Relaxed point defects in Cd2Ge2As3P (C2)

Each is one defect in a periodic cell, named by the atoms that it adds and removes. Nearby atoms may have rearranged, and its site needn't be the most stable one. Unless it was free, the lattice is the bulk crystal's, which may come from another functional.

Ti in place of one Ge atom (As18Cd12Ge11P6Ti), loosely relaxed in r2SCAN+rVV10:
48
Lattice="-3.5676 8.8811 -5.2092 3.5676 8.8811 5.2092 5.4028 0 -10.4432" pbc="T T T"
As 3.055 10.362 -11.97
As 3.033 4.484 -11.867
Cd 1.023 8.926 -11.12
As 5.315 13.577 -10.434
Cd 3.461 11.769 -9.768
Cd 3.543 5.89 -9.687
As 1.547 7.473 -8.994
Ti 5.901 3.094 -8.456
Ge 5.931 8.968 -8.472
Ge 5.932 14.862 -8.454
P 4.052 10.212 -7.836
P 4.09 16.146 -7.808
P 3.966 4.264 -7.748
Ge 2.077 3.059 -7.154
Ge 2.178 8.976 -7.188
Ge 2.205 14.888 -7.217
As 0.314 10.444 -6.652
As 6.603 7.516 -6.646
Cd 4.594 5.967 -5.951
Cd -1.665 8.874 -5.905
Cd 4.595 11.828 -5.928
As 2.673 1.719 -5.21
As 2.698 7.643 -5.221
As 2.712 13.564 -5.231
Cd 0.828 5.909 -4.52
Cd 7.191 8.928 -4.495
Cd 0.797 11.889 -4.498
As 5.088 4.508 -3.806
As -1.174 7.431 -3.768
As 5.116 10.417 -3.771
Ge 3.22 3.054 -3.25
Ge 3.235 8.965 -3.251
Ge 3.232 14.903 -3.267
P 1.346 4.286 -2.625
P 1.326 10.187 -2.641
P 1.384 16.175 -2.607
Ge -0.532 3.019 -2.039
Ge -0.488 14.958 -1.957
Ge -0.491 8.885 -1.944
As 3.908 7.461 -1.461
As 3.779 13.394 -1.446
Cd 1.752 11.864 -0.773
Cd 1.952 5.878 -0.734
As 0.073 1.785 -0.05
As 0.055 7.578 0.028
Cd 4.358 8.885 0.709
As 2.35 10.441 1.362
As 2.387 4.569 1.508

Ti in place of one Ge atom (As18Cd12Ge11P6Ti, charge +2), loosely relaxed in r2SCAN+rVV10:
48
Lattice="-3.5676 8.8811 -5.2092 3.5676 8.8811 5.2092 5.4028 0 -10.4432" pbc="T T T"
As 3.455 10.795 -11.978
As 3.003 4.494 -11.882
Cd 1.018 9 -11.155
As 5.435 13.552 -10.321
Cd 3.445 5.989 -9.786
Cd 3.58 11.874 -9.526
As 1.46 7.523 -9.028
Ge 5.966 8.938 -8.481
Ge 5.995 14.934 -8.431
Ti 5.155 2.573 -8.318
P 3.943 4.486 -7.792
P 4.07 10.136 -7.796
P 4.139 16.2 -7.823
Ge 2.091 3.203 -7.206
Ge 2.157 8.945 -7.178
Ge 2.239 14.927 -7.196
As 6.596 7.453 -6.667
As 0.231 10.37 -6.688
As 0.221 4.594 -6.639
Cd -1.776 8.726 -6.083
Cd 4.571 6.022 -5.873
Cd 4.568 11.825 -5.943
As 2.736 1.832 -5.282
As 2.645 13.517 -5.252
As 2.678 7.66 -5.189
Cd 7.257 8.901 -4.584
Cd 0.675 11.868 -4.572
Cd 0.821 5.949 -4.465
As 5.118 4.542 -3.781
As -1.165 7.527 -3.81
As 5.226 10.481 -3.785
Ge 3.335 9.005 -3.282
Ge 3.166 14.879 -3.302
Ge 3.264 3.067 -3.24
As -1.505 12.687 -3.215
P 1.447 10.252 -2.696
P 1.191 15.974 -2.717
P 1.35 4.26 -2.625
Ge -0.573 3.04 -2.074
Ge -0.361 8.95 -2.024
Ge -0.644 14.696 -1.898
As 3.969 7.522 -1.451
Cd 1.924 5.999 -0.923
Cd 1.836 11.853 -0.771
As 0.129 1.807 -0.121
As 0.04 7.594 0.001
Cd 4.447 8.922 0.716
As 2.389 10.423 1.353

Ti in place of one Ge atom (As18Cd12Ge11P6Ti, charge -2, atomic moments summing to 1.5 μB), relaxed in r2SCAN+rVV10:
48
Lattice="-3.5676 8.8811 -5.2092 3.5676 8.8811 5.2092 5.4028 0 -10.4432" pbc="T T T"
As 3.068 4.492 -11.892
As 3.036 10.371 -11.883
Cd 1.041 8.9 -11.132
As 5.294 13.606 -10.446
Cd 3.52 5.891 -9.675
Cd 3.485 11.754 -9.733
As 1.528 7.489 -8.979
Ti 5.883 3.066 -8.457
Ge 5.935 8.93 -8.471
Ge 5.929 14.866 -8.464
P 3.939 4.31 -7.753
P 4.082 10.202 -7.799
P 4.075 16.151 -7.833
Ge 2.071 3.128 -7.153
Ge 2.185 8.988 -7.176
Ge 2.21 14.892 -7.215
As 6.61 7.486 -6.645
As 0.336 10.463 -6.636
Cd 4.581 5.948 -5.956
Cd -1.654 8.886 -5.896
Cd 4.656 11.833 -5.905
As 2.686 1.731 -5.238
As 2.694 7.643 -5.214
As 2.76 13.574 -5.233
Cd 0.799 5.916 -4.523
Cd 7.206 8.95 -4.527
Cd 0.812 11.934 -4.479
As 5.101 4.5 -3.794
As -1.179 7.451 -3.738
As 5.125 10.422 -3.735
Ge 3.224 3.044 -3.26
Ge 3.229 8.983 -3.254
Ge 3.231 14.913 -3.247
P 1.341 4.27 -2.65
P 1.299 10.156 -2.666
P 1.406 16.212 -2.613
Ge -0.529 2.962 -2.061
Ge -0.464 14.957 -2.019
Ge -0.535 8.903 -1.879
As 3.902 7.46 -1.471
As 3.712 13.378 -1.427
Cd 1.672 11.842 -0.796
Cd 1.976 5.839 -0.729
As 0.088 1.756 -0.073
As 0.064 7.536 0.031
Cd 4.374 8.905 0.684
As 2.323 10.421 1.309
As 2.396 4.565 1.487

Ti in place of one Ge atom (As18Cd12Ge11P6Ti, charge -4, atomic moments summing to 1.4 μB), relaxed in r2SCAN+rVV10:
48
Lattice="-3.5676 8.8811 -5.2092 3.5676 8.8811 5.2092 5.4028 0 -10.4432" pbc="T T T"
As 3.036 10.365 -11.957
As 3.122 4.46 -11.851
Cd 1.066 8.891 -11.095
As 5.301 13.692 -10.448
Cd 3.425 11.923 -9.9
Cd 3.96 5.741 -9.673
As 1.974 7.459 -9.075
Ti 5.898 3.088 -8.473
Ge 5.814 8.983 -8.421
Ge 5.94 14.866 -8.418
P 4.028 10.387 -7.918
P 4.082 16.176 -7.853
P 3.99 4.247 -7.617
Ge 2.213 9.085 -7.288
Ge 2.224 14.897 -7.264
Ge 2.091 3.027 -7.197
As 6.036 7.397 -6.656
As 0.355 10.543 -6.667
Cd -1.612 8.847 -6.032
Cd 3.887 6.104 -5.882
Cd 4.674 11.812 -5.909
As 2.832 13.587 -5.289
As 2.666 1.69 -5.214
As 2.162 7.909 -5.139
Cd 7.141 8.78 -4.724
Cd 0.657 5.706 -4.584
Cd 0.808 12.042 -4.442
As 5.012 4.635 -3.927
As -1.176 7.44 -3.78
As 5.161 10.339 -3.782
Ge 3.542 15.016 -3.405
Ge 3.245 3.081 -3.287
Ge 3.198 9.023 -3.229
P 1.342 4.25 -2.62
P 1.301 10.251 -2.614
P 1.622 16.003 -2.641
Ge -0.509 2.896 -2.042
Ge -0.501 8.903 -1.92
Ge -0.569 15.3 -1.908
As 3.748 13.321 -1.601
As 3.922 7.468 -1.463
Cd 2.083 5.76 -0.661
Cd 1.661 11.887 -0.693
As 0.062 1.661 -0.062
As 0.249 7.619 -0.005
Cd 4.441 8.768 0.816
As 2.356 10.337 1.351
As 2.408 4.652 1.652

Ti in place of one Ge atom (As18Cd12Ge11P6Ti, charge -3, atomic moments summing to 0.8 μB), relaxed in r2SCAN+rVV10:
48
Lattice="-3.5676 8.8811 -5.2092 3.5676 8.8811 5.2092 5.4028 0 -10.4432" pbc="T T T"
As 3.076 10.379 -11.978
As 3.111 4.473 -11.846
Cd 1.072 8.926 -11.11
As 5.308 13.668 -10.437
Cd 3.414 11.918 -9.881
Cd 3.91 5.752 -9.654
As 1.94 7.477 -9.085
Ti 5.918 3.104 -8.495
Ge 5.83 8.991 -8.433
Ge 5.927 14.872 -8.418
P 4.031 10.372 -7.913
P 4.081 16.188 -7.835
P 4.01 4.208 -7.612
Ge 2.215 9.075 -7.28
Ge 2.214 14.904 -7.269
Ge 2.095 2.993 -7.188
As 6.087 7.415 -6.657
As 0.355 10.544 -6.692
Cd -1.6 8.859 -6.035
Cd 3.924 6.139 -5.893
Cd 4.665 11.818 -5.918
As 2.82 13.587 -5.3
As 2.652 1.669 -5.201
As 2.164 7.903 -5.131
Cd 7.15 8.786 -4.693
Cd 0.653 5.688 -4.594
Cd 0.844 12.006 -4.46
As 4.999 4.64 -3.929
As -1.178 7.423 -3.803
As 5.153 10.334 -3.795
As -1.142 13.497 -3.556
Ge 3.504 15.022 -3.418
Ge 3.228 3.087 -3.299
Ge 3.192 9.01 -3.216
P 1.334 4.262 -2.62
P 1.319 10.267 -2.593
P 1.581 16.008 -2.624
Ge -0.513 2.922 -2.023
Ge -0.477 8.887 -1.957
Ge -0.573 15.245 -1.896
As 3.777 13.331 -1.632
As 3.914 7.461 -1.45
Cd 2.049 5.763 -0.668
Cd 1.706 11.902 -0.679
As 0.073 1.676 -0.048
As 0.215 7.619 -0.002
Cd 4.414 8.771 0.824
As 2.361 10.357 1.377

Ti in place of one Ge atom (As18Cd12Ge11P6Ti, charge -1, atomic moments summing to 0.8 μB), relaxed in r2SCAN+rVV10:
48
Lattice="-3.5676 8.8811 -5.2092 3.5676 8.8811 5.2092 5.4028 0 -10.4432" pbc="T T T"
As 3.047 4.485 -11.888
As 3.065 10.36 -11.917
Cd 1.019 8.93 -11.124
As 5.3 13.598 -10.437
Cd 3.474 11.767 -9.752
Cd 3.539 5.873 -9.685
As 1.547 7.477 -8.998
Ge 5.929 8.95 -8.472
Ge 5.929 14.871 -8.462
Ti 5.896 3.075 -8.447
P 3.952 4.268 -7.752
P 4.067 10.211 -7.819
P 4.081 16.156 -7.818
Ge 2.063 3.093 -7.156
Ge 2.184 8.98 -7.189
Ge 2.208 14.89 -7.219
As 6.609 7.507 -6.645
As 0.331 10.457 -6.649
Cd 4.593 5.958 -5.972
Cd -1.657 8.891 -5.892
Cd 4.623 11.831 -5.916
As 2.662 1.727 -5.22
As 2.701 7.642 -5.221
As 2.733 13.568 -5.232
Cd 0.822 5.908 -4.528
Cd 7.199 8.95 -4.513
Cd 0.804 11.906 -4.483
As 5.093 4.51 -3.809
As -1.169 7.435 -3.758
As 5.112 10.418 -3.751
Ge 3.221 3.054 -3.258
Ge 3.229 8.967 -3.25
Ge 3.231 14.915 -3.263
P 1.345 4.282 -2.638
P 1.313 10.168 -2.645
P 1.399 16.198 -2.598
Ge -0.529 2.992 -2.054
Ge -0.476 14.959 -1.986
Ge -0.507 8.879 -1.912
As 3.904 7.456 -1.462
As 3.737 13.39 -1.444
Cd 1.707 11.859 -0.778
Cd 1.966 5.849 -0.724
As 0.078 1.783 -0.062
As 0.067 7.548 0.034
Cd 4.357 8.888 0.705
As 2.332 10.432 1.336
As 2.396 4.562 1.509

Ti in place of one Ge atom (As18Cd12Ge11P6Ti), relaxed in HSE06:
48
Lattice="-3.5676 8.8811 -5.2092 3.5676 8.8811 5.2092 5.4028 0 -10.4432" pbc="T T T"
As 3.052 10.367 -11.978
As 3.028 4.485 -11.878
Cd 1.021 8.922 -11.121
As 5.323 13.587 -10.432
Cd 3.464 11.776 -9.775
Cd 3.543 5.893 -9.701
As 1.548 7.471 -8.994
Ti 5.904 3.091 -8.454
Ge 5.933 8.972 -8.469
Ge 5.936 14.873 -8.457
P 3.978 4.258 -7.762
P 4.05 10.205 -7.837
P 4.083 16.136 -7.813
Ge 2.087 3.063 -7.163
Ge 2.173 8.979 -7.192
Ge 2.196 14.891 -7.216
As 6.598 7.507 -6.653
As 0.311 10.444 -6.653
Cd 4.595 5.962 -5.948
Cd -1.668 8.877 -5.901
Cd 4.594 11.83 -5.924
As 2.677 1.732 -5.216
As 2.699 7.656 -5.223
As 2.711 13.577 -5.23
Cd 0.831 5.91 -4.523
Cd 7.184 8.928 -4.501
Cd 0.798 11.883 -4.5
As 5.092 4.505 -3.802
As -1.168 7.437 -3.766
As 5.117 10.415 -3.766
Ge 3.224 3.053 -3.251
Ge 3.236 14.903 -3.261
Ge 3.236 8.967 -3.249
P 1.345 4.272 -2.622
P 1.324 10.173 -2.638
P 1.381 16.16 -2.605
Ge -0.536 3.019 -2.032
Ge -0.494 14.952 -1.956
Ge -0.496 8.888 -1.94
As 3.9 7.461 -1.46
As 3.785 13.389 -1.447
Cd 1.758 11.861 -0.766
Cd 1.945 5.873 -0.724
As 0.074 1.8 -0.038
As 0.058 7.586 0.032
Cd 4.363 8.887 0.706
As 2.353 10.443 1.367
As 2.379 4.556 1.517

Ti in place of one Ge atom (As18Cd12Ge11P6Ti, charge -1, atomic moments summing to 0.8 μB), relaxed in HSE06:
48
Lattice="-3.5676 8.8811 -5.2092 3.5676 8.8811 5.2092 5.4028 0 -10.4432" pbc="T T T"
As 3.044 4.487 -11.896
As 3.076 10.36 -11.918
Cd 1.029 8.933 -11.13
As 5.306 13.611 -10.439
Cd 3.481 11.767 -9.755
Cd 3.533 5.881 -9.694
As 1.542 7.481 -8.998
Ge 5.938 8.954 -8.47
Ge 5.935 14.879 -8.464
Ti 5.893 3.079 -8.446
P 3.932 4.267 -7.762
P 4.068 10.196 -7.816
P 4.079 16.146 -7.825
Ge 2.059 3.093 -7.16
Ge 2.177 8.982 -7.19
Ge 2.204 14.892 -7.219
As 6.599 7.494 -6.652
As 0.327 10.457 -6.647
Cd 4.586 5.948 -5.969
Cd -1.666 8.902 -5.887
Cd 4.624 11.83 -5.913
As 2.669 1.74 -5.225
As 2.702 7.655 -5.222
As 2.738 13.583 -5.232
Cd 0.824 5.911 -4.529
Cd 7.191 8.947 -4.525
Cd 0.811 11.902 -4.486
As 5.1 4.505 -3.805
As -1.165 7.444 -3.754
As 5.111 10.416 -3.747
Ge 3.227 3.053 -3.257
Ge 3.237 14.915 -3.258
Ge 3.23 8.967 -3.245
P 1.345 4.268 -2.635
P 1.309 10.151 -2.642
P 1.399 16.185 -2.593
Ge -0.536 2.995 -2.054
Ge -0.48 14.96 -1.987
Ge -0.512 8.879 -1.904
As 3.898 7.451 -1.463
As 3.738 13.388 -1.442
Cd 1.709 11.856 -0.777
Cd 1.964 5.839 -0.707
As 0.061 1.793 -0.075
As 0.072 7.554 0.038
Cd 4.364 8.888 0.701
As 2.339 10.436 1.337
As 2.413 4.554 1.523

Ti in place of one Ge atom (As18Cd12Ge11P6Ti, charge +2), loosely relaxed in HSE06:
48
Lattice="-3.5676 8.8811 -5.2092 3.5676 8.8811 5.2092 5.4028 0 -10.4432" pbc="T T T"
As 3.5 10.83 -11.978
As 3.001 4.486 -11.885
Cd 0.885 8.902 -11.086
As 5.431 13.573 -10.304
Cd 3.461 5.96 -9.783
Cd 3.567 11.883 -9.516
As 1.476 7.479 -8.986
Ge 5.956 8.942 -8.478
Ti 5.341 2.692 -8.391
Ge 5.992 14.94 -8.411
P 3.926 4.438 -7.784
P 4.066 10.135 -7.787
P 4.121 16.193 -7.836
Ge 2.086 3.151 -7.215
Ge 2.155 8.951 -7.176
Ge 2.225 14.927 -7.211
As 6.583 7.446 -6.672
As 0.236 10.375 -6.695
Cd -1.738 8.728 -6.049
Cd 4.559 6.004 -5.881
Cd 4.561 11.837 -5.929
As 2.71 1.831 -5.256
As 2.654 13.554 -5.256
As 2.671 7.664 -5.196
Cd 7.235 8.914 -4.587
Cd 0.744 11.846 -4.591
Cd 0.806 5.938 -4.513
As 5.098 4.537 -3.78
As -1.165 7.521 -3.787
As 5.202 10.456 -3.797
Ge 3.329 9.002 -3.291
Ge 3.168 14.865 -3.279
Ge 3.248 3.07 -3.237
As -1.381 12.699 -3.154
P 1.449 10.233 -2.694
P 1.213 15.986 -2.698
P 1.333 4.255 -2.642
Ge -0.584 3.039 -2.091
Ge -0.366 8.965 -2.022
Ge -0.611 14.741 -1.865
As 3.97 7.532 -1.462
As 3.786 13.428 -1.443
Cd 1.874 6.077 -1.022
Cd 1.819 11.849 -0.764
As 0.134 1.807 -0.159
As 0.011 7.62 -0.003
Cd 4.419 8.923 0.723
As 2.364 10.419 1.35

Ti in place of one Ge atom (As18Cd12Ge11P6Ti, charge -2, atomic moments summing to 1.5 μB), relaxed in HSE06:
48
Lattice="-3.5676 8.8811 -5.2092 3.5676 8.8811 5.2092 5.4028 0 -10.4432" pbc="T T T"
As 3.064 4.49 -11.904
As 3.052 10.348 -11.879
Cd 1.045 8.899 -11.132
As 5.29 13.623 -10.455
Cd 3.516 5.89 -9.682
Cd 3.49 11.752 -9.745
As 1.525 7.487 -8.976
Ti 5.88 3.067 -8.461
Ge 5.937 8.93 -8.472
Ge 5.936 14.872 -8.474
P 3.916 4.313 -7.753
P 4.083 10.19 -7.798
P 4.074 16.138 -7.841
Ge 2.064 3.138 -7.152
Ge 2.181 8.99 -7.178
Ge 2.206 14.892 -7.215
As 6.6 7.472 -6.656
As 0.34 10.468 -6.636
Cd 4.567 5.941 -5.954
Cd -1.654 8.898 -5.896
Cd 4.657 11.831 -5.901
As 2.687 1.747 -5.24
As 2.696 7.662 -5.208
As 2.769 13.585 -5.234
Cd 0.805 5.918 -4.522
Cd 7.196 8.949 -4.544
Cd 0.816 11.934 -4.479
As 5.108 4.498 -3.794
As -1.172 7.457 -3.737
As 5.12 10.428 -3.725
Ge 3.229 3.047 -3.258
Ge 3.228 8.99 -3.247
Ge 3.235 14.91 -3.246
P 1.294 10.146 -2.654
P 1.343 4.26 -2.642
P 1.413 16.2 -2.605
Ge -0.532 2.964 -2.06
Ge -0.466 14.962 -2.026
Ge -0.534 8.891 -1.871
As 3.899 7.46 -1.476
As 3.705 13.38 -1.425
Cd 1.669 11.846 -0.787
Cd 1.981 5.836 -0.71
As 0.073 1.751 -0.101
As 0.072 7.535 0.035
Cd 4.378 8.903 0.686
As 2.325 10.424 1.318
As 2.42 4.566 1.497

Ti in place of one Ge atom (As18Cd12Ge11P6Ti, charge -4, atomic moments summing to 1.5 μB), relaxed in HSE06:
48
Lattice="-3.5676 8.8811 -5.2092 3.5676 8.8811 5.2092 5.4028 0 -10.4432" pbc="T T T"
As 3.134 4.48 -11.86
As 3.074 10.336 -11.939
Cd 1.083 8.891 -11.109
As 5.305 13.68 -10.452
Cd 3.433 11.908 -9.884
Cd 3.893 5.78 -9.657
As 1.929 7.49 -9.043
Ti 5.927 3.072 -8.484
Ge 5.812 8.977 -8.426
Ge 5.93 14.858 -8.432
P 4.029 10.369 -7.897
P 4.077 16.169 -7.864
P 3.967 4.235 -7.639
Ge 2.22 14.901 -7.267
Ge 2.085 3.035 -7.193
Ge 2.213 9.086 -7.249
As 6.058 7.384 -6.688
As 0.361 10.543 -6.657
Cd -1.625 8.86 -6.046
Cd 3.933 6.076 -5.908
Cd 4.687 11.835 -5.918
As 2.836 13.595 -5.294
As 2.677 1.699 -5.223
As 2.218 7.871 -5.139
Cd 7.109 8.784 -4.737
Cd 0.623 5.724 -4.561
Cd 0.81 12.05 -4.431
As 5.012 4.621 -3.913
As -1.2 7.452 -3.78
As 5.132 10.355 -3.777
As -1.126 13.562 -3.545
Ge 3.53 15.009 -3.407
Ge 3.242 3.074 -3.286
Ge 3.19 9.016 -3.232
P 1.634 16.016 -2.658
P 1.341 4.239 -2.615
P 1.301 10.226 -2.614
Ge -0.514 2.899 -2.037
Ge -0.495 8.881 -1.912
Ge -0.538 15.31 -1.895
As 3.753 13.336 -1.597
As 3.923 7.474 -1.477
Cd 1.673 11.881 -0.702
Cd 2.088 5.767 -0.649
As 0.04 1.645 -0.085
As 0.236 7.608 0.004
Cd 4.437 8.789 0.802
As 2.343 10.345 1.36

Ti in place of one Ge atom (As18Cd12Ge11P6Ti, charge -3, atomic moments summing to 0.8 μB), relaxed in HSE06:
48
Lattice="-3.5676 8.8811 -5.2092 3.5676 8.8811 5.2092 5.4028 0 -10.4432" pbc="T T T"
As 3.098 10.386 -11.974
As 3.124 4.488 -11.851
Cd 1.091 8.929 -11.132
As 5.316 13.661 -10.441
Cd 3.43 11.912 -9.868
Cd 3.87 5.797 -9.649
As 1.914 7.5 -9.065
Ti 5.936 3.104 -8.519
Ge 5.823 8.996 -8.427
Ge 5.922 14.862 -8.429
P 4.027 10.367 -7.897
P 4.078 16.175 -7.853
P 3.983 4.189 -7.648
Ge 2.218 9.073 -7.253
Ge 2.213 14.903 -7.268
Ge 2.082 3.003 -7.178
As 6.087 7.415 -6.68
As 0.355 10.527 -6.678
Cd -1.619 8.852 -6.041
Cd 3.988 6.087 -5.917
Cd 4.672 11.836 -5.919
As 2.817 13.591 -5.295
As 2.67 1.678 -5.213
As 2.237 7.852 -5.146
Cd 7.114 8.801 -4.702
Cd 0.628 5.728 -4.57
Cd 0.832 12.003 -4.458
As 5.005 4.616 -3.911
As -1.204 7.446 -3.786
As 5.122 10.352 -3.776
As -1.123 13.506 -3.533
Ge 3.51 15.019 -3.417
Ge 3.229 3.075 -3.293
Ge 3.186 8.993 -3.224
P 1.337 4.255 -2.618
P 1.313 10.233 -2.605
P 1.603 16 -2.642
Ge -0.514 2.93 -2.028
Ge -0.487 8.889 -1.941
Ge -0.558 15.269 -1.88
As 3.779 13.348 -1.614
As 3.908 7.454 -1.46
Cd 1.709 11.893 -0.697
Cd 2.042 5.764 -0.644
As 0.05 1.672 -0.079
As 0.215 7.628 0.006
Cd 4.422 8.775 0.814
As 2.356 10.362 1.38
